Relaxed structures from a DFT study of interstitial C in GaAs (F-43m)

They can include metastable forms, forms that only their symmetry keeps from distorting, and reference structures, such as a clean host or a free molecule. Many lattices were held, and may come from another functional. Learned potentials proposed many of the starting structures, and made any amorphous part.

A supercell with the defect (108 As, 1 C and 108 Ga atoms, net moment 2 μB), relaxed in HSE06:
217
Lattice="0 0 -17.0037 17.0042 0 0 0 -17.0043 0" pbc="T T T"
Ga 2.814 -14.192 -16.996
Ga 14.245 -14.237 -16.986
Ga 5.609 -11.368 -16.973
Ga 0.013 -11.346 -16.994
Ga 0.013 -5.659 -16.999
Ga 5.622 -5.629 -16.998
Ga 2.833 -2.823 -16.999
Ga 0.009 -0.031 -16.994
Ga 5.672 -0.002 -17.001
Ga 11.336 -0.001 -17.001
Ga 11.61 -11.511 -16.832
As 9.86 -7.218 -15.719
As 1.411 -15.612 -15.574
As 7.088 -15.585 -15.584
As 12.758 -15.594 -15.582
As 4.206 -12.78 -15.561
As 9.916 -12.75 -15.59
As 15.614 -12.771 -15.57
As 1.419 -9.919 -15.581
As 4.236 -7.078 -15.579
As 15.605 -7.077 -15.577
As 7.089 -4.262 -15.59
As 12.732 -4.277 -15.601
As 1.421 -4.242 -15.579
As 4.263 -1.422 -15.581
As 9.919 -1.42 -15.587
As 15.573 -1.429 -15.582
As 6.981 -9.948 -15.524
As 12.868 -9.923 -15.5
Ga 0.011 -14.189 -14.151
Ga 5.664 -14.176 -14.165
Ga 11.336 -14.172 -14.168
Ga 8.494 -11.322 -14.169
Ga 0.014 -8.498 -14.16
Ga 11.313 -8.517 -14.21
Ga 2.832 -5.661 -14.162
Ga 8.523 -5.741 -14.242
Ga 14.162 -5.672 -14.173
Ga 11.332 -2.851 -14.175
Ga 5.681 -2.841 -14.166
Ga 16.999 -2.836 -14.165
Ga 2.843 -0.011 -14.162
Ga 8.505 -0.002 -14.17
Ga 14.164 -0.01 -14.16
Ga 14.248 -11.354 -14.101
Ga 2.814 -11.344 -14.148
Ga 5.621 -8.498 -14.129
As 9.922 -15.589 -12.751
As 7.088 -12.756 -12.755
As 9.92 -9.921 -12.756
As 7.089 -7.088 -12.764
As 12.733 -7.098 -12.779
As 9.905 -4.288 -12.79
As 15.579 -4.253 -12.755
As 4.256 -4.25 -12.751
As 1.416 -1.42 -12.751
As 7.091 -1.419 -12.752
As 12.743 -1.429 -12.753
As 4.257 -15.596 -12.744
As 15.581 -15.597 -12.743
As 1.412 -12.766 -12.728
As 12.76 -12.758 -12.746
As 4.226 -9.928 -12.728
As 15.629 -9.912 -12.712
As 1.421 -7.078 -12.743
Ga 11.332 -5.674 -11.351
Ga 8.51 -2.85 -11.352
Ga 2.844 -14.178 -11.325
Ga 8.504 -14.17 -11.334
Ga 14.165 -14.18 -11.325
Ga 0.011 -11.346 -11.303
Ga 5.672 -11.339 -11.333
Ga 11.336 -11.339 -11.336
Ga 2.832 -8.498 -11.324
Ga 8.501 -8.503 -11.34
Ga 14.158 -8.501 -11.345
Ga 5.682 -5.665 -11.343
Ga 16.998 -5.664 -11.337
Ga 2.837 -2.835 -11.336
Ga 14.167 -2.835 -11.336
Ga 0.001 -0.004 -11.332
Ga 5.676 -0.005 -11.33
Ga 11.335 -0.004 -11.332
As 1.416 -15.589 -9.916
As 7.09 -15.588 -9.917
As 12.743 -15.588 -9.908
As 4.264 -12.759 -9.913
As 9.919 -12.753 -9.916
As 15.574 -12.758 -9.907
As 1.429 -9.919 -9.917
As 7.087 -9.919 -9.919
As 12.75 -9.919 -9.919
As 4.264 -7.079 -9.924
As 9.919 -7.086 -9.922
As 15.574 -7.08 -9.931
As 12.743 -4.251 -9.931
As 1.416 -4.249 -9.922
As 7.091 -4.25 -9.921
As 4.252 -1.417 -9.919
As 9.914 -1.416 -9.919
As 15.584 -1.417 -9.919
Ga 8.51 -16.988 -8.486
Ga 5.681 -14.173 -8.494
Ga 11.332 -14.166 -8.487
Ga 17 -14.174 -8.5
Ga 2.834 -11.341 -8.51
Ga 8.501 -11.336 -8.497
Ga 14.157 -11.337 -8.493
Ga 0.01 -8.494 -8.532
Ga 5.672 -8.5 -8.503
Ga 11.337 -8.499 -8.503
Ga 2.844 -5.661 -8.512
Ga 8.505 -5.668 -8.503
Ga 14.165 -5.659 -8.511
Ga 0.001 -2.83 -8.505
Ga 5.676 -2.829 -8.507
Ga 11.335 -2.83 -8.507
Ga 2.837 0.001 -8.501
Ga 14.167 0.001 -8.501
As 4.256 -15.588 -7.086
As 15.581 -15.585 -7.083
As 1.422 -12.76 -7.094
As 7.089 -12.749 -7.073
As 12.733 -12.741 -7.061
As 4.229 -9.911 -7.107
As 9.921 -9.917 -7.083
As 15.627 -9.926 -7.125
As 1.413 -7.073 -7.109
As 7.088 -7.082 -7.083
As 12.759 -7.081 -7.091
As 4.256 -4.242 -7.094
As 9.921 -4.248 -7.088
As 15.581 -4.242 -7.094
As 1.416 -1.414 -7.087
As 7.091 -1.414 -7.086
As 12.743 -1.406 -7.086
As 9.906 -15.55 -7.048
Ga 5.682 -16.997 -5.67
Ga 11.332 -16.99 -5.663
Ga 16.999 -17.002 -5.671
Ga 2.833 -14.176 -5.674
Ga 14.163 -14.167 -5.665
Ga 0.013 -11.341 -5.677
Ga 5.626 -11.339 -5.702
Ga 2.815 -8.495 -5.689
Ga 8.495 -8.516 -5.669
Ga 14.246 -8.486 -5.734
Ga 0.012 -5.65 -5.686
Ga 5.663 -5.663 -5.673
Ga 11.336 -5.664 -5.671
Ga 2.844 -2.824 -5.675
Ga 8.504 -2.832 -5.668
Ga 14.165 -2.824 -5.677
Ga 8.521 -14.099 -5.596
Ga 11.312 -11.324 -5.63
As 1.422 -15.596 -4.258
As 4.238 -12.76 -4.257
As 15.605 -12.763 -4.259
As 1.419 -9.919 -4.257
As 6.993 -9.891 -4.307
As 12.866 -9.922 -4.336
As 4.208 -7.06 -4.277
As 9.916 -7.086 -4.251
As 15.615 -7.068 -4.268
As 7.088 -4.253 -4.255
As 1.413 -4.227 -4.263
As 12.76 -4.244 -4.256
As 4.264 -1.411 -4.257
As 9.919 -1.414 -4.251
As 15.575 -1.405 -4.256
As 7.089 -15.575 -4.247
As 12.734 -15.564 -4.239
As 9.863 -12.623 -4.12
Ga 11.613 -8.325 -3.014
Ga 5.613 -8.472 -2.865
Ga 14.249 -5.6 -2.85
Ga 8.501 -17.001 -2.833
Ga 14.159 -16.996 -2.834
Ga 0.014 -14.18 -2.838
Ga 5.625 -14.207 -2.836
Ga 11.313 -14.134 -2.822
Ga 2.833 -11.337 -2.834
Ga 14.212 -11.338 -2.833
Ga 0.013 -8.493 -2.843
Ga 8.495 -5.666 -2.82
Ga 2.815 -5.648 -2.841
Ga 0.012 -2.803 -2.842
Ga 5.672 -2.832 -2.837
Ga 11.337 -2.834 -2.837
Ga 2.834 -0.01 -2.838
Ga 8.262 -11.231 -2.725
As 4.229 -15.61 -1.408
As 9.92 -15.585 -1.415
As 15.628 -15.627 -1.424
As 1.419 -12.759 -1.417
As 6.989 -12.809 -1.389
As 12.865 -12.839 -1.419
As 4.245 -9.919 -1.417
C 8.912 -9.919 -1.409
As 10.748 -9.887 -1.392
As 15.616 -9.919 -1.417
As 1.419 -7.079 -1.417
As 6.985 -7.023 -1.446
As 12.869 -7 -1.42
As 9.921 -4.254 -1.419
As 4.227 -4.227 -1.426
As 15.629 -4.209 -1.41
As 1.428 -1.416 -1.417
As 7.087 -1.417 -1.417
As 12.75 -1.417 -1.417
Ga 8.241 -8.605 -0.1
Ga 8.494 -14.17 -0.014
Ga 2.832 -8.501 0.001
Ga 14.211 -8.503 0.001
Ga 11.312 -5.711 -0.015
Ga 8.501 -2.839 0
Ga 14.157 -2.844 0.001

A supercell with the defect (108 As, 1 C and 108 Ga atoms), relaxed in HSE06:
217
Lattice="0 0 -17.0037 17.0042 0 0 0 -17.0043 0" pbc="T T T"
Ga 2.814 -14.193 -16.996
Ga 14.247 -14.238 -16.986
Ga 5.608 -11.369 -16.972
Ga 0.014 -11.346 -16.993
Ga 0.013 -5.659 -16.999
Ga 5.624 -5.631 -17
Ga 2.833 -2.824 -16.999
Ga 0.01 -0.032 -16.994
Ga 5.672 -0.002 -17.001
Ga 11.336 -0.001 -17.001
Ga 11.613 -11.512 -16.828
As 9.861 -7.219 -15.72
As 1.412 -15.612 -15.574
As 7.088 -15.585 -15.584
As 12.759 -15.594 -15.582
As 4.206 -12.78 -15.56
As 9.916 -12.751 -15.59
As 15.614 -12.771 -15.569
As 1.419 -9.919 -15.581
As 4.237 -7.078 -15.58
As 15.606 -7.077 -15.577
As 7.089 -4.263 -15.59
As 12.732 -4.277 -15.6
As 1.422 -4.242 -15.579
As 4.264 -1.423 -15.581
As 9.919 -1.42 -15.587
As 15.573 -1.43 -15.581
As 6.983 -9.948 -15.527
As 12.869 -9.921 -15.499
Ga 0.012 -14.189 -14.151
Ga 5.664 -14.176 -14.165
Ga 11.337 -14.172 -14.168
Ga 8.494 -11.322 -14.17
Ga 0.014 -8.498 -14.16
Ga 11.313 -8.516 -14.209
Ga 2.833 -5.662 -14.163
Ga 8.523 -5.742 -14.243
Ga 14.163 -5.672 -14.173
Ga 11.332 -2.85 -14.175
Ga 5.682 -2.842 -14.166
Ga 16.999 -2.836 -14.166
Ga 2.844 -0.011 -14.162
Ga 8.505 -0.002 -14.169
Ga 14.165 -0.01 -14.16
Ga 14.248 -11.354 -14.101
Ga 2.814 -11.344 -14.148
Ga 5.622 -8.499 -14.131
As 9.922 -15.589 -12.751
As 7.088 -12.756 -12.756
As 9.921 -9.921 -12.756
As 7.089 -7.089 -12.765
As 12.733 -7.098 -12.778
As 9.906 -4.289 -12.791
As 15.58 -4.253 -12.755
As 4.256 -4.25 -12.752
As 1.416 -1.42 -12.751
As 7.091 -1.419 -12.752
As 12.743 -1.428 -12.753
As 4.257 -15.596 -12.744
As 15.581 -15.597 -12.743
As 1.412 -12.766 -12.728
As 12.76 -12.758 -12.745
As 4.227 -9.928 -12.729
As 15.629 -9.912 -12.712
As 1.422 -7.078 -12.743
Ga 11.332 -5.674 -11.351
Ga 8.511 -2.85 -11.352
Ga 2.844 -14.178 -11.325
Ga 8.505 -14.17 -11.334
Ga 14.165 -14.181 -11.325
Ga 0.011 -11.346 -11.303
Ga 5.673 -11.339 -11.334
Ga 11.336 -11.339 -11.335
Ga 2.833 -8.498 -11.325
Ga 8.501 -8.503 -11.34
Ga 14.158 -8.502 -11.345
Ga 5.682 -5.665 -11.343
Ga 16.999 -5.665 -11.337
Ga 2.837 -2.835 -11.336
Ga 14.168 -2.835 -11.336
Ga 0.001 -0.004 -11.332
Ga 5.676 -0.006 -11.33
Ga 11.335 -0.004 -11.332
As 1.416 -15.589 -9.916
As 7.091 -15.588 -9.917
As 12.743 -15.588 -9.908
As 4.264 -12.759 -9.914
As 9.919 -12.753 -9.916
As 15.574 -12.759 -9.906
As 1.429 -9.919 -9.918
As 7.088 -9.919 -9.919
As 12.75 -9.919 -9.919
As 4.264 -7.079 -9.925
As 9.919 -7.086 -9.922
As 15.574 -7.08 -9.931
As 12.744 -4.251 -9.93
As 1.416 -4.249 -9.922
As 7.091 -4.25 -9.921
As 4.252 -1.417 -9.919
As 9.915 -1.417 -9.919
As 15.584 -1.417 -9.919
Ga 8.511 -16.988 -8.486
Ga 5.682 -14.174 -8.494
Ga 11.332 -14.165 -8.486
Ga 17 -14.174 -8.5
Ga 2.834 -11.341 -8.512
Ga 8.501 -11.336 -8.497
Ga 14.157 -11.337 -8.492
Ga 0.011 -8.494 -8.533
Ga 5.672 -8.5 -8.504
Ga 11.337 -8.499 -8.502
Ga 2.844 -5.661 -8.512
Ga 8.505 -5.668 -8.503
Ga 14.165 -5.659 -8.511
Ga 0.001 -2.831 -8.505
Ga 5.677 -2.829 -8.507
Ga 11.336 -2.83 -8.507
Ga 2.837 0 -8.501
Ga 14.168 0.001 -8.501
As 4.256 -15.589 -7.086
As 15.581 -15.585 -7.083
As 1.422 -12.761 -7.094
As 7.089 -12.749 -7.074
As 12.733 -12.74 -7.06
As 4.228 -9.91 -7.108
As 9.921 -9.917 -7.082
As 15.628 -9.926 -7.126
As 1.413 -7.072 -7.11
As 7.088 -7.082 -7.083
As 12.759 -7.081 -7.091
As 4.257 -4.242 -7.094
As 9.922 -4.248 -7.088
As 15.581 -4.242 -7.094
As 1.416 -1.414 -7.087
As 7.091 -1.415 -7.086
As 12.744 -1.406 -7.086
As 9.906 -15.55 -7.047
Ga 5.682 -16.997 -5.671
Ga 11.332 -16.99 -5.663
Ga 2.832 -14.177 -5.674
Ga 14.163 -14.167 -5.664
Ga 0.013 -11.341 -5.677
Ga 5.624 -11.34 -5.705
Ga 2.815 -8.495 -5.689
Ga 8.494 -8.517 -5.669
Ga 14.247 -8.486 -5.735
Ga 0.012 -5.65 -5.686
Ga 5.664 -5.663 -5.673
Ga 11.336 -5.665 -5.671
Ga 2.844 -2.824 -5.675
Ga 8.505 -2.833 -5.668
Ga 14.165 -2.825 -5.677
Ga 16.999 0.002 -5.671
Ga 8.522 -14.098 -5.595
Ga 11.312 -11.323 -5.628
As 1.422 -15.597 -4.258
As 4.237 -12.76 -4.258
As 15.605 -12.763 -4.26
As 1.419 -9.919 -4.257
As 6.988 -9.892 -4.31
As 12.868 -9.92 -4.336
As 4.208 -7.06 -4.277
As 9.916 -7.086 -4.25
As 15.615 -7.068 -4.268
As 7.088 -4.254 -4.254
As 1.413 -4.227 -4.264
As 12.76 -4.245 -4.255
As 4.264 -1.411 -4.257
As 9.919 -1.414 -4.25
As 15.574 -1.405 -4.256
As 7.089 -15.576 -4.247
As 12.734 -15.563 -4.239
As 9.862 -12.622 -4.119
Ga 11.616 -8.323 -3.014
Ga 5.612 -8.472 -2.865
Ga 14.249 -5.6 -2.85
Ga 8.501 -17.001 -2.833
Ga 14.159 -16.996 -2.834
Ga 0.014 -14.18 -2.838
Ga 5.623 -14.209 -2.837
Ga 11.313 -14.133 -2.821
Ga 2.833 -11.337 -2.835
Ga 14.212 -11.338 -2.833
Ga 0.013 -8.493 -2.843
Ga 8.495 -5.667 -2.82
Ga 2.815 -5.647 -2.841
Ga 0.012 -2.803 -2.843
Ga 5.672 -2.833 -2.837
Ga 11.337 -2.834 -2.837
Ga 2.834 -0.011 -2.838
Ga 8.253 -11.233 -2.727
As 4.228 -15.611 -1.408
As 9.92 -15.584 -1.415
As 15.628 -15.628 -1.424
As 1.419 -12.759 -1.417
As 6.985 -12.812 -1.389
As 12.867 -12.84 -1.417
As 4.245 -9.919 -1.417
C 8.916 -9.924 -1.414
As 10.753 -9.903 -1.408
As 15.616 -9.919 -1.417
As 1.419 -7.079 -1.417
As 6.987 -7.025 -1.445
As 12.87 -6.999 -1.418
As 9.921 -4.254 -1.419
As 4.228 -4.227 -1.426
As 15.629 -4.21 -1.41
As 1.429 -1.417 -1.417
As 7.088 -1.417 -1.417
As 12.75 -1.417 -1.417
Ga 8.247 -8.61 -0.104
Ga 8.493 -14.17 -0.015
Ga 2.833 -8.502 0.001
Ga 14.212 -8.503 0.002
Ga 11.312 -5.71 -0.014
Ga 8.501 -2.839 -0.001
Ga 14.157 -2.844 0.001
